Relaxed surfaces of ScSbS3 (Pnma)

Miller indices refer to the conventional cell with roughly a = 9.2 Å, b = 3.8 Å, c = 13.5 Å. A slab's termination, or an adsorbate's site, needn't be the most stable one. Unless it was free, the lattice is the bulk crystal's, which may come from another functional.

A (001) slab (12 S, 4 Sb and 4 Sc atoms), relaxed in r2SCAN:
20
Lattice="3.7637 0 0 0 9.4726 0 0 0 27.1251" pbc="T T F"
S 2.823 6.526 7.44
Sb 0.941 5.115 8.423
S 0.941 0.042 8.702
Sc 2.823 8.103 9.586
S 2.823 3.204 10.116
S 0.941 6.388 10.5
Sc 0.941 1.429 10.755
S 2.823 0.022 11.715
Sb 2.823 4.3 12.406
S 0.941 2.76 13.088
S 0.941 7.496 14.037
Sb 2.823 9.036 14.719
S 2.823 4.758 15.41
Sc 0.941 6.165 16.37
S 0.941 1.652 16.625
S 2.823 7.941 17.009
Sc 2.823 3.366 17.539
S 0.941 4.779 18.423
Sb 0.941 0.379 18.703
S 2.823 1.79 19.685
